Relaxed structures: amorphous Si at 2.402 g/cm³

A learned potential made each cell by melting and quenching, and DFT then relaxed it at 0 K.

A cell of the glass, at a fixed density (Si100), relaxed in r2SCAN+rVV10:
100
Lattice="12.4753 0 0 0 12.4753 0 0 0 12.4753" pbc="T T T"
Si 1.882 1.6 0.086
Si 0.916 5.009 0.162
Si 6.397 1.412 0.611
Si 9.16 8.359 0.831
Si 5.65 3.631 0.911
Si 7.032 7.418 0.904
Si 10.469 1.291 1.045
Si 8.906 10.647 1.111
Si 9.552 5.01 1.49
Si 12.438 10.394 1.631
Si 7.23 5.208 1.663
Si 0.122 8.006 1.891
Si 3.918 8.982 1.899
Si 3.704 11.316 1.924
Si 1.973 2.391 2.247
Si 10.773 3.226 2.319
Si 0.466 4.13 2.291
Si 10.467 7.056 2.259
Si 10.63 11.717 2.252
Si 5.774 12.4 2.328
Si 4.143 3.152 2.633
Si 6.107 8.695 2.572
Si 7.247 10.713 2.852
Si 2.213 7.858 2.986
Si 1.619 11.345 2.985
Si 5.276 1.52 3.832
Si 6.533 5.353 3.835
Si 1.33 0.956 3.912
Si 4.395 4.636 4.353
Si 1.56 9.521 4.405
Si 10.138 3.329 4.546
Si 0.9 4.92 4.502
Si 6.386 7.537 4.516
Si 2.798 6.34 4.589
Si 10.328 7.229 4.56
Si 10.283 11.801 4.598
Si 3.408 0.828 4.931
Si 8.035 4.081 5.076
Si 8.105 11.088 5.102
Si 12.079 8.629 5.286
Si 6.674 2.28 5.491
Si 11.243 5.234 5.451
Si 10.466 1.329 5.754
Si 8.342 7.474 5.753
Si 4.434 7.617 5.762
Si 0.263 1.517 5.926
Si 3.064 9.445 6.161
Si 11.639 10.684 6.211
Si 1.325 3.555 6.31
Si 5.035 3.657 6.403
Si 0.854 7.021 6.493
Si 3.489 11.672 6.481
Si 7.332 0.334 6.57
Si 3.217 2.332 6.693
Si 8.314 9.462 6.845
Si 1.072 12.003 6.831
Si 8.244 5.474 6.983
Si 10.381 4.857 7.647
Si 9.317 0.842 7.797
Si 5.093 6.949 7.827
Si 5.409 12.302 7.784
Si 6.202 4.936 7.957
Si 10.35 9.869 7.997
Si 1.947 8.554 8.117
Si 1.495 5.085 8.155
Si 6.628 8.699 8.297
Si 12.067 8.31 8.612
Si 9.861 2.862 8.843
Si 2.902 1.578 8.859
Si 11.946 5.964 8.967
Si 3.095 6.702 8.999
Si 1.571 12.149 9.044
Si 5.32 10.426 9.086
Si 2.949 10.287 9.315
Si 10.04 11.659 9.446
Si 5.133 1.41 9.501
Si 1.544 3.262 9.559
Si 7.855 7.236 9.689
Si 6.16 3.549 9.847
Si 11.824 2.778 10.112
Si 12.133 12.079 10.423
Si 8.409 3.353 10.657
Si 11.906 8.237 10.931
Si 11.687 4.868 11.045
Si 4.36 6.819 11.014
Si 6.363 10.589 11.149
Si 9.656 7.576 11.178
Si 6.362 8.067 11.26
Si 8.525 11.592 11.345
Si 5.242 0.191 11.498
Si 4.692 4.496 11.454
Si 2.337 10.139 11.481
Si 2.509 3.649 11.591
Si 9.521 5.235 11.671
Si 0.044 10.288 11.79
Si 12.131 1.366 11.895
Si 8.52 1.385 12.118
Si 3.159 12.148 12.308
Si 0.984 7.27 12.359
Si 3.115 8.166 12.372

A cell of the glass, at a fixed density (Si100), relaxed in r2SCAN+rVV10:
100
Lattice="12.4753 0 0 0 12.4753 0 0 0 12.4753" pbc="T T T"
Si 6.067 7.67 0.186
Si 7.664 11.39 0.24
Si 0.812 5.912 0.406
Si 6.335 2.114 0.451
Si 10.479 8.557 0.526
Si 10.235 3.05 0.626
Si 4.528 6.011 0.65
Si 1.639 1.02 0.809
Si 11.987 0.031 1.137
Si 1.604 7.952 1.222
Si 5.549 4.097 1.511
Si 9.554 5.056 1.514
Si 8.698 9.713 1.486
Si 2.652 11.455 1.453
Si 6.749 0.331 1.899
Si 6.864 8.403 2.239
Si 12.165 8.771 2.206
Si 10.528 1.493 2.293
Si 0.568 4.613 2.303
Si 3.356 7.13 2.409
Si 1.794 2.634 2.51
Si 0.565 10.929 2.516
Si 7.533 4.804 2.551
Si 4.731 11.738 2.585
Si 3.795 3.686 3.017
Si 11.07 5.369 3.245
Si 8.52 0.995 3.421
Si 2.354 5.425 3.539
Si 5.571 9.8 3.586
Si 9.263 10.23 3.705
Si 7.486 6.747 3.822
Si 8.21 3.233 4.079
Si 11.514 7.495 4.058
Si 3.862 8.387 4.294
Si 4.241 0.443 4.512
Si 11.288 2.149 4.465
Si 9.297 8.039 4.62
Si 1.081 2.22 4.766
Si 4.586 2.711 4.891
Si 7.287 10.714 4.888
Si 0.678 11.107 4.857
Si 10.179 4.144 4.981
Si 9.831 0.642 5.423
Si 10.858 11.045 5.42
Si 1.978 9.28 5.478
Si 2.123 0.314 5.551
Si 6.575 3.528 5.639
Si 2.113 5.833 5.787
Si 6.402 5.892 5.759
Si 0.484 7.491 5.908
Si 6.047 12.412 5.87
Si 4.27 6.777 5.965
Si 8.332 9.317 6.379
Si 1.489 3.754 6.509
Si 3.609 3.038 6.979
Si 6.822 1.753 7.132
Si 9.883 5.201 7.099
Si 3.216 9.913 7.378
Si 9.056 1.409 7.479
Si 4.705 11.703 7.59
Si 3.055 0.871 7.67
Si 7.727 6.091 7.695
Si 11.49 6.954 7.7
Si 4.722 8.211 7.682
Si 9.961 10.47 7.684
Si 12.24 11.564 7.674
Si 6.813 9.071 8.097
Si 9.699 3.378 8.571
Si 0.874 3.737 8.752
Si 1.529 10.485 8.857
Si 8.668 12.076 8.896
Si 4.577 3.836 8.954
Si 10.452 8.636 9.015
Si 6.477 11.178 9.021
Si 6.007 2.055 9.316
Si 0.342 5.922 9.255
Si 8.282 7.774 9.267
Si 6.272 5.463 9.523
Si 1.893 0.225 9.566
Si 12.06 0.441 9.566
Si 11.559 2.652 9.691
Si 4.466 7.415 9.775
Si 7.792 3.49 9.948
Si 2.18 7.054 10.105
Si 2.684 3.564 10.299
Si 1.191 9.125 10.7
Si 11.378 9.476 11.056
Si 9.037 0.097 11.206
Si 7.654 6.75 11.218
Si 5.13 0.924 11.255
Si 2.835 1.455 11.311
Si 11.668 5.53 11.268
Si 5.856 11.121 11.252
Si 4.681 9.097 11.481
Si 11.236 11.819 11.46
Si 2.726 5.433 11.717
Si 12.161 3.287 11.845
Si 8.427 2.334 11.853
Si 9.756 6.471 12.221
Si 2.612 9.632 12.437

A cell of the glass, at a fixed density (Si100), relaxed in r2SCAN+rVV10:
100
Lattice="12.4753 0 0 0 12.4753 0 0 0 12.4753" pbc="T T T"
Si 0.808 9.767 0.114
Si 11.762 1.799 0.365
Si 7.167 4.479 0.877
Si 11.06 5.342 0.948
Si 9.692 7.363 0.939
Si 11.28 10.186 1.128
Si 7.887 11.87 1.103
Si 3.869 6.129 1.17
Si 2.869 0.477 1.478
Si 3.838 2.612 1.521
Si 6.305 10.129 1.518
Si 6.191 2.475 1.573
Si 9.855 1.971 1.659
Si 0.89 7.484 1.725
Si 9.27 4.174 1.788
Si 7.528 8.084 1.838
Si 2.402 9.346 1.782
Si 6.096 6.239 1.876
Si 0.646 1.057 2.017
Si 11.229 8.262 2.339
Si 12.015 11.617 2.779
Si 0.025 5.039 2.876
Si 8.792 0.439 2.962
Si 2.419 5.954 3.044
Si 3.446 3.807 3.524
Si 3.11 11.776 3.544
Si 0.229 2.733 3.58
Si 1.28 10.337 3.568
Si 5.129 10.581 3.588
Si 6.961 1.801 3.838
Si 8.944 5.028 3.934
Si 6.64 5.57 3.996
Si 8.046 8.664 4.07
Si 10.351 9.049 4.284
Si 10.198 11.476 4.326
Si 5.414 3.735 4.747
Si 11.119 5.724 4.69
Si 2.769 7.396 4.924
Si 6.211 12.288 4.899
Si 8.62 3.029 5.049
Si 10.886 2.359 5.058
Si 2.053 2.796 5.054
Si 4.71 8.764 5.128
Si 7.983 10.795 5.097
Si 0.964 8.831 5.337
Si 6.632 7.355 5.429
Si 2.753 0.613 5.499
Si 11.432 7.692 5.838
Si 11.061 0.305 6.048
Si 11.604 4.167 6.374
Si 9.166 7.654 6.558
Si 0.836 12.376 6.672
Si 4.709 12.424 6.704
Si 4.705 4.623 6.816
Si 2.82 6.033 6.799
Si 1.384 4.167 6.86
Si 8.299 9.72 7.137
Si 4.488 10.102 7.073
Si 8.061 3.808 7.208
Si 6.627 5.803 7.287
Si 0.901 10.135 7.254
Si 9.704 0.448 7.971
Si 10.134 4.378 8.109
Si 6.313 9.491 8.339
Si 7.749 1.812 8.437
Si 9.596 6.524 8.529
Si 2.754 9.74 8.538
Si 5.497 1.137 8.603
Si 4.358 3.188 8.646
Si 9.658 10.708 8.676
Si 1.162 0.923 8.763
Si 2.021 3.082 8.843
Si 2.626 7.346 8.765
Si 11.776 9.78 8.911
Si 6.285 7.288 9.072
Si 11.353 1.231 9.405
Si 11.323 7.601 9.628
Si 0.866 6.491 10.01
Si 2.331 11.661 9.954
Si 10.464 3.241 10.106
Si 4.356 6.691 10.148
Si 8.059 6.465 10.27
Si 4.885 4.436 10.535
Si 6.368 10.442 10.473
Si 8.299 2.468 10.644
Si 8.667 10.002 10.656
Si 0.299 10.942 10.715
Si 5.598 0.193 10.772
Si 1.453 4.335 10.806
Si 7.162 4.458 11.052
Si 9.598 7.923 11.208
Si 11.258 0.089 11.388
Si 11.883 3.885 11.801
Si 1.355 7.624 11.945
Si 3.644 11.909 11.901
Si 3.696 7.829 12.101
Si 4.814 9.871 12.185
Si 7.111 1.181 12.288
Si 3.382 4.205 12.303
Si 9.667 11.179 12.319

A cell of the glass, at a fixed density (Si100), relaxed in r2SCAN+rVV10:
100
Lattice="12.4753 0 0 0 12.4753 0 0 0 12.4753" pbc="T T T"
Si 2.546 7.38 0.133
Si 9.671 7.631 0.252
Si 1.45 2.192 0.443
Si 7.522 10.707 0.357
Si 5.092 3.656 0.737
Si 6.187 5.75 0.791
Si 6.509 1.775 0.974
Si 4.27 10.447 1.326
Si 4.713 0.283 1.418
Si 11.264 12.216 1.613
Si 1.944 10.58 1.704
Si 1.12 0.289 1.861
Si 0.168 5.38 2.068
Si 10.096 1.697 2.191
Si 1.651 7.202 2.23
Si 1.488 3.495 2.38
Si 9.195 7.226 2.49
Si 7.428 10.639 2.684
Si 7.906 2.019 2.818
Si 3.764 3.958 2.756
Si 7.128 6.067 2.926
Si 5.409 9.517 3.134
Si 11.209 10.429 3.164
Si 0.804 9.141 3.314
Si 3.371 6.178 3.446
Si 10.945 6.064 3.484
Si 9.157 9.321 3.452
Si 4.664 0.506 3.71
Si 1.015 1.678 3.733
Si 7.013 0.149 3.855
Si 5.363 7.303 3.948
Si 7.718 4.042 4.066
Si 11.264 1.707 4.344
Si 4.171 10.87 4.536
Si 4.267 2.595 4.654
Si 12.363 7.302 4.909
Si 9.694 4.935 5.029
Si 11.144 11.866 5.045
Si 2.22 9.735 5.079
Si 1.879 6.143 5.289
Si 2.193 2.144 5.66
Si 6.186 3.413 5.735
Si 8.595 9.003 5.689
Si 11.269 3.481 5.949
Si 0.633 11.092 6.122
Si 7.388 12.215 6.099
Si 1.109 4.13 6.2
Si 5.053 7.284 6.303
Si 9.307 6.876 6.396
Si 5.45 10.953 6.418
Si 9.435 11.089 6.485
Si 2.782 7.917 6.561
Si 6.527 8.978 6.777
Si 1.774 0.347 7.131
Si 5.812 5.21 7.142
Si 11.471 7.445 7.118
Si 6.886 1.696 7.192
Si 12.344 9.561 7.718
Si 3.813 11.903 7.728
Si 7.868 5.923 8.007
Si 10.658 3.137 8.157
Si 1.823 4.215 8.428
Si 10.508 10.709 8.534
Si 5.004 1.23 8.552
Si 8.612 2.117 8.698
Si 1.794 8.58 8.805
Si 7.116 9.295 8.981
Si 0.808 0.684 9.28
Si 3.577 2.903 9.325
Si 5.259 4.468 9.307
Si 9.696 4.952 9.259
Si 10.59 7.11 9.326
Si 3.236 10.374 9.343
Si 0.139 2.89 9.435
Si 2.445 6.243 9.417
Si 6.901 7.153 9.724
Si 9.301 9.144 9.672
Si 7.457 3.818 9.756
Si 11.163 12.331 9.992
Si 4.697 6.527 10.119
Si 5.408 10.35 10.109
Si 5.611 0.143 10.49
Si 9.303 1.071 10.662
Si 2.141 11.884 10.778
Si 1.054 8.426 11.133
Si 8.876 4.402 11.432
Si 11.582 7.101 11.427
Si 2.211 5.338 11.561
Si 12.157 3.007 11.675
Si 3.322 3.073 11.691
Si 7.444 0.35 11.844
Si 3.773 0.705 11.823
Si 7.888 6.447 11.796
Si 9.414 9.752 11.928
Si 11.202 11.218 12.025
Si 0.881 10.466 12.129
Si 0.005 5.168 12.241
Si 5.606 9.508 12.201
Si 4.801 7.333 12.322
Si 10.037 2.582 12.367

A cell of the glass, at a fixed density (Si100), relaxed in r2SCAN+rVV10:
100
Lattice="12.4753 0 0 0 12.4753 0 0 0 12.4753" pbc="T T T"
Si 8.548 9.041 0.019
Si 3.268 10.309 0.16
Si 12.301 9.791 0.289
Si 3.404 1.852 0.377
Si 5.403 11.144 0.435
Si 1.282 0.652 0.69
Si 10.911 3.364 0.724
Si 6.34 4.159 0.68
Si 8.261 5.361 0.685
Si 1.788 4.715 0.767
Si 9.28 1.68 0.941
Si 7.26 7.394 0.939
Si 10.13 10.481 0.86
Si 6.981 1.969 1.178
Si 1.505 10.884 1.537
Si 2.7 6.654 1.675
Si 12.383 2.095 1.954
Si 10.043 4.963 2.085
Si 10.999 7.058 2.185
Si 3.747 2.603 2.621
Si 5.745 10.31 2.595
Si 5.362 4.425 2.754
Si 6.083 7.977 2.807
Si 0.742 6.943 2.925
Si 10.359 1.478 3.039
Si 9.574 10.489 3.125
Si 1.533 3.167 3.151
Si 4.374 6.46 3.384
Si 6.818 1.242 3.472
Si 7.479 11.458 3.653
Si 9.783 8.255 3.85
Si 1.841 10.451 3.824
Si 9.505 3.599 3.864
Si 7.386 4.79 4.027
Si 4.538 0.957 4.139
Si 4.143 11.044 4.087
Si 0.763 5.026 4.262
Si 7.718 7.203 4.281
Si 10.736 12.026 4.357
Si 0.982 8.404 4.671
Si 0.51 11.965 4.918
Si 1.211 1.678 4.967
Si 11.214 4.385 5.198
Si 7.784 1.951 5.534
Si 11.221 8.15 5.716
Si 4.551 6.765 5.82
Si 5.639 10.214 5.767
Si 3.286 1.653 6.025
Si 6.984 4.058 6.132
Si 6.489 8.022 6.105
Si 7.391 12.063 6.142
Si 11.989 2.503 6.339
Si 2.409 7.563 6.306
Si 1.664 5.338 6.416
Si 9.706 11.863 6.422
Si 9.824 1.661 6.746
Si 10.693 6.023 6.75
Si 3.161 3.667 7.215
Si 0.775 11.358 7.16
Si 5.145 4.75 7.279
Si 8.488 5.324 7.454
Si 2.871 12.389 7.474
Si 4.529 10.764 7.686
Si 10.741 9.107 7.798
Si 1.641 9.238 7.776
Si 0.05 5.434 8.102
Si 7.156 7.134 8.202
Si 11.07 11.36 8.27
Si 6.33 12.011 8.299
Si 0.242 3.15 8.451
Si 8.789 8.632 8.95
Si 9.382 1.942 9.049
Si 3.408 9.548 9.219
Si 2.369 2.949 9.346
Si 5.975 3.496 9.28
Si 12.464 8.682 9.29
Si 8.251 3.979 9.364
Si 7.725 10.65 9.492
Si 3.204 0.767 9.581
Si 5.532 1.205 9.788
Si 1.086 6.686 9.781
Si 5.498 6.541 9.89
Si 9.408 12.208 9.867
Si 11.448 2.261 10.074
Si 3.319 7.391 10.066
Si 0.288 10.689 10.628
Si 2.574 11.191 10.618
Si 9.635 7.69 10.936
Si 9.155 5.37 11.013
Si 5.187 4.561 11.147
Si 11.217 4.289 11.175
Si 12.215 0.414 11.358
Si 3.021 3.772 11.503
Si 6.719 9.988 11.452
Si 5.757 7.897 11.732
Si 0.368 5.811 11.79
Si 10.058 12.428 12.114
Si 5.476 0.877 12.236
Si 11.528 7.61 12.439
Si 3.493 8.006 12.364

A cell of the glass, at a fixed density (Si100), relaxed in r2SCAN+rVV10:
100
Lattice="12.4753 0 0 0 12.4753 0 0 0 12.4753" pbc="T T T"
Si 5.728 7.001 0.151
Si 1.935 8.142 0.172
Si 8.842 2.603 0.314
Si 6.845 10.823 0.365
Si 0.244 10.895 0.372
Si 10.152 8.326 0.469
Si 5.279 1.842 0.702
Si 9.176 10.505 0.702
Si 0.521 2.608 0.808
Si 10.846 1.646 1.065
Si 9.731 6.133 1.408
Si 3.668 0.202 1.462
Si 0.977 4.845 1.504
Si 7.117 2.884 1.87
Si 3.145 4.343 2.196
Si 2.619 9.023 2.232
Si 1.79 1.228 2.302
Si 7.833 5.138 2.471
Si 6.197 6.743 2.484
Si 0.521 9.99 2.498
Si 6.324 10.466 2.573
Si 11.702 5.901 2.717
Si 4.073 10.768 2.776
Si 9.422 11.238 2.889
Si 10.905 0.501 3.104
Si 11.821 8.14 3.43
Si 0.54 12.109 3.405
Si 7.368 8.551 3.508
Si 4.317 5.82 3.6
Si 2.846 2.662 3.768
Si 7.435 11.98 3.843
Si 6.953 1.759 3.907
Si 9.761 9.209 3.927
Si 2.96 7.616 4.036
Si 8.837 4.789 4.51
Si 4.905 2.391 4.81
Si 11.103 5.153 4.935
Si 3.52 10.751 5.036
Si 10.501 1.366 5.156
Si 0.943 7.77 5.195
Si 8.609 2.625 5.279
Si 1.456 11.696 5.442
Si 5.131 4.627 5.53
Si 6.5 8.842 5.644
Si 1.628 2.946 5.738
Si 4.198 8.626 5.717
Si 11.852 3.106 5.824
Si 7.127 11.095 5.938
Si 10.522 9.935 6.035
Si 7.263 5.248 6.123
Si 0.394 9.808 6.266
Si 5.014 11.635 6.502
Si 2.047 0.959 6.844
Si 4.366 1.279 6.757
Si 10.265 12.184 6.78
Si 10.96 6.269 7.031
Si 1.666 6.568 7.062
Si 7.465 7.327 7.059
Si 9.623 8.118 7.165
Si 8.21 3.542 7.396
Si 2.213 4.335 7.497
Si 8.137 12.204 7.679
Si 4.488 4.37 7.847
Si 3.481 7.755 7.789
Si 11.573 2.94 8.192
Si 10.015 4.623 8.341
Si 0.963 10.361 8.464
Si 0.079 7.018 8.598
Si 11.26 0.676 8.662
Si 7.444 1.824 8.681
Si 5.184 2.245 8.66
Si 4.84 10.908 8.689
Si 1.034 0.161 8.794
Si 3.015 9.585 9.094
Si 4.613 6.244 9.182
Si 6.693 7.236 9.236
Si 9.834 8.997 9.236
Si 1.007 3.633 9.385
Si 8.46 10.784 9.482
Si 12.084 9.005 9.698
Si 6.462 9.553 9.745
Si 4.625 0.391 9.999
Si 0.293 5.578 10.345
Si 10.463 5.523 10.443
Si 9.877 12.405 10.389
Si 2.398 0.549 10.607
Si 8.171 1.419 10.877
Si 9.37 7.551 10.934
Si 7.486 6.259 11.266
Si 1.889 2.64 11.355
Si 3.276 9.532 11.396
Si 4.081 5.672 11.497
Si 6.266 0.351 11.701
Si 5.536 9.2 11.846
Si 12.283 8.821 12.017
Si 9.124 4.763 12.078
Si 1.789 5.965 12.078
Si 2.433 11.517 12.281
Si 10.794 12.063 12.433
Si 3.835 3.534 12.454
